Relaxed crystal structures

B5C2 (C2), relaxed in r2SCAN:
{"group": "C2", "cell": {"a": 9.495, "b": 5.45, "c": 4.928, "beta": 131.24}, "sites": [["B", "4c", 0.007, 0, 0.3427], ["C", "4c", 0.1632, 0.1641, 0.3283], ["B", "4c", 0.173, 0.8308, 0.3515], ["B", "4c", 0.2091, 0.0018, 0.1038], ["B", "4c", 0.9467, 0.2664, 0.1034], ["B", "4c", 0.9451, 0.7362, 0.0964], ["C", "4c", 0.4188, 0.002, 0.2584]]}

BeBC (P-3m1), relaxed in r2SCAN:
{"group": "P-3m1", "cell": {"a": 2.827, "c": 5.686}, "sites": [["B", "2c", 0, 0, 0.1494], ["C", "2d", "1/3", "2/3", 0.2681], ["Be", "2d", "1/3", "2/3", 0.6178]]}

B5C2 (C2/m), relaxed in r2SCAN:
{"group": "C2/m", "cell": {"a": 9.414, "b": 5.507, "c": 4.745, "beta": 128.71}, "sites": [["C", "4i", 0.0005, 0, 0.3395], ["B", "8j", 0.168, 0.1614, 0.3421], ["B", "4i", 0.2095, 0, 0.0959], ["B", "8j", 0.9451, 0.2606, 0.1036], ["C", "4i", 0.4202, 0, 0.258]]}
